Relaxed structures: Pm-3m TlCl(110) on I41/amd HfSiO4(101)

3 cells of TlCl(110) on 2 of HfSiO4(101), with [1-11] along [010]; the film is strained by −0.3% and −4.7% in the plane and +2.3% along its normal. The learned potential PET-MAD placed the film on the substrate, for up to three pairs of terminations. DFT then relaxed up to 6 Å on each side of the interface, with the rest of the substrate held and the rest of the film rigid, and the same atoms of each slab alone.

The interface (21 Cl, 20 Hf, 80 O, 20 Si and 21 Tl atoms), relaxed in r2SCAN+rVV10:
162
Lattice="-3.8999 5.2712 0 -7.1246 -5.2712 0 0 0 53.76" pbc="T T F"
O -7.156 -3.673 7.101
O -9.506 -0.499 7.1
O -3.993 -0.499 7.1
O -5.543 1.598 7.101
Hf -8.136 -1.942 7.27
Hf -2.623 -1.941 7.27
O -8.148 2.126 7.559
O -2.636 2.126 7.559
Si -10.746 0.205 7.841
Si -5.234 0.205 7.841
O -6.575 -0.786 7.918
O -1.063 -0.786 7.918
Si -4.17 -3.084 9.137
Si -2.558 2.187 9.137
O -8.348 -2.097 9.284
O -2.836 -2.097 9.284
O -6.721 -4.971 9.52
O -5.108 0.3 9.52
O -5.437 -2.504 9.948
O -7.887 0.805 9.948
O -2.375 0.805 9.948
O -3.824 2.768 9.948
Hf -6.819 -0.966 10.235
Hf -1.307 -0.966 10.235
Hf -5.735 -4.242 11.309
Hf -4.123 1.03 11.309
O -7.164 -2.734 11.658
O -8.611 -0.78 11.658
O -3.099 -0.78 11.658
O -5.552 2.537 11.658
O -5.858 -0.256 11.921
O -0.346 -0.256 11.921
O -4.267 -3.157 12.412
Si -8.475 -2.192 12.431
Si -2.963 -2.192 12.431
O -2.654 2.115 12.412
Si -5.719 -0.153 13.534
Si -0.207 -0.153 13.534
O -6.027 -4.459 13.554
O -4.415 0.812 13.554
O -8.336 -2.089 14.044
O -2.823 -2.089 14.044
O -5.58 -1.559 14.331
O -7.023 0.392 14.331
O -1.51 0.392 14.331
O -3.967 3.712 14.331
Hf -4.575 -3.385 14.637
Hf -2.963 1.886 14.637
Hf -7.331 -1.346 15.74
Hf -1.819 -1.346 15.74
O -6.327 -3.171 16.046
O -8.783 0.149 16.046
O -3.271 0.149 16.046
O -4.714 2.1 16.046
O -3.571 -2.642 16.333
O -1.958 2.629 16.333
Si -6.187 -4.578 16.843
O -5.879 -0.271 16.823
O -0.367 -0.271 16.823
Si -4.575 0.693 16.843
Si -8.944 -2.539 17.946
Si -3.431 -2.539 17.946
O -7.64 -1.574 17.965
O -2.127 -1.574 17.965
O -6.048 -4.475 18.456
O -4.436 0.796 18.456
O -4.735 -1.994 18.742
O -7.192 1.326 18.742
O -1.68 1.326 18.742
O -3.123 3.277 18.742
Hf -6.187 -0.5 19.048
Hf -0.675 -0.5 19.048
Hf -5.044 -3.732 20.151
Hf -3.431 1.54 20.151
O -6.496 -2.237 20.457
O -7.939 -0.286 20.457
O -2.427 -0.286 20.457
O -4.883 3.034 20.457
O -6.795 -5.027 20.744
O -5.183 0.244 20.744
O -3.592 -2.657 21.235
O -1.979 2.614 21.235
Si -7.8 -1.692 21.254
Si -2.288 -1.692 21.254
Si -6.656 -4.925 22.357
O -5.352 -3.96 22.377
Si -5.044 0.347 22.357
O -3.74 1.311 22.377
O -7.668 -1.597 22.869
O -6.052 3.675 22.874
O -4.915 -1.069 23.134
O -6.364 0.881 23.131
O -0.842 0.89 23.134
O -3.286 4.212 23.149
Hf -3.892 -2.88 23.483
Hf -2.282 2.384 23.469
Hf -6.689 -0.868 24.534
Hf -5.048 4.42 24.569
O -2.594 0.645 24.841
O -5.619 -2.637 24.895
O -8.106 0.648 24.877
O -4.014 2.616 24.865
O -8.373 -2.183 25.218
O -6.778 3.11 25.225
O -5.207 0.255 25.521
O -6.827 -4.98 25.579
Si -3.873 1.21 25.645
Si -5.484 -4.044 25.7
O -1.423 -1.032 26.807
Si -8.303 -2.064 26.858
Si -2.738 -2.025 26.861
O -7.001 -1.047 26.897
O -3.776 1.234 27.244
O -9.293 1.275 27.296
O -9.644 -1.461 27.507
O -4.035 -1.401 27.599
Hf -5.449 0.036 27.6
Hf -7.024 -5.184 27.721
O -8.013 -3.403 27.712
O -6.342 1.868 27.664
Tl -3.208 2.201 29.454
Cl -1.481 -0.46 29.808
Tl -7.576 2.507 29.892
Cl -5.58 -0.036 30.121
Cl -9.387 0.066 30.135
Tl -7.274 -2.635 30.529
Tl -3.993 4.937 32.787
Tl -3.726 -0.1 32.948
Cl -5.698 2.452 32.949
Cl -5.519 -2.688 33.018
Tl -7.54 0.047 33.038
Cl -2.031 2.509 32.963
Tl -7.334 -2.738 35.674
Cl -9.284 -0.102 35.674
Cl -5.609 -0.102 35.674
Cl -1.934 -0.102 35.674
Tl -7.559 2.533 35.674
Tl -3.884 2.533 35.674
Cl -5.497 -2.738 38.42
Tl -7.447 -0.102 38.42
Tl -3.772 -0.102 38.42
Cl -5.722 2.533 38.42
Cl -2.047 2.533 38.42
Tl -3.997 5.169 38.42
Tl -7.334 -2.738 41.166
Cl -9.284 -0.102 41.166
Cl -5.609 -0.102 41.166
Cl -1.934 -0.102 41.166
Tl -7.559 2.533 41.166
Tl -3.884 2.533 41.166
Cl -5.5 -2.737 44.006
Tl -7.448 -0.1 43.951
Tl -3.773 -0.1 43.951
Cl -5.725 2.534 44.006
Cl -2.05 2.534 44.006
Tl -3.998 5.171 43.951
Tl -7.344 -2.743 46.648
Cl -9.294 -0.102 46.595
Cl -5.619 -0.102 46.595
Cl -1.944 -0.102 46.595
Tl -7.569 2.528 46.648
Tl -3.894 2.528 46.648

The strained slab of Pm-3m TlCl(110) alone (21 Cl and 21 Tl atoms), relaxed in r2SCAN+rVV10:
42
Lattice="-3.8999 5.2712 0 -7.1246 -5.2712 0 0 0 30.24" pbc="T T F"
Tl -7.357 -2.765 6.943
Tl -3.695 -2.7 6.943
Cl -9.291 -0.114 7.006
Cl -5.609 -0.116 6.988
Cl -1.953 -0.118 7
Tl -3.91 2.553 6.954
Cl -5.504 -2.741 9.559
Tl -7.451 -0.099 9.593
Tl -3.78 -0.095 9.635
Cl -5.73 2.537 9.555
Cl -2.046 2.529 9.551
Tl -3.997 5.16 9.632
Tl -7.333 -2.737 12.39
Cl -9.283 -0.101 12.39
Cl -5.608 -0.101 12.39
Cl -1.933 -0.101 12.39
Tl -7.558 2.534 12.39
Tl -3.883 2.534 12.39
Cl -5.495 -2.737 15.136
Tl -7.445 -0.101 15.136
Tl -3.77 -0.101 15.136
Cl -5.72 2.534 15.136
Cl -2.046 2.534 15.136
Tl -3.995 5.17 15.136
Tl -7.333 -2.737 17.882
Cl -9.283 -0.101 17.882
Cl -5.608 -0.101 17.882
Cl -1.933 -0.101 17.882
Tl -7.558 2.534 17.882
Tl -3.883 2.534 17.882
Cl -5.498 -2.736 20.722
Tl -7.447 -0.099 20.667
Tl -3.772 -0.099 20.667
Cl -5.724 2.535 20.722
Cl -2.049 2.535 20.722
Tl -3.997 5.172 20.667
Cl -9.293 -0.101 23.312
Cl -5.618 -0.101 23.312
Cl -1.943 -0.101 23.312
Tl -7.343 -2.742 23.364
Tl -7.568 2.529 23.364
Tl -3.893 2.529 23.364
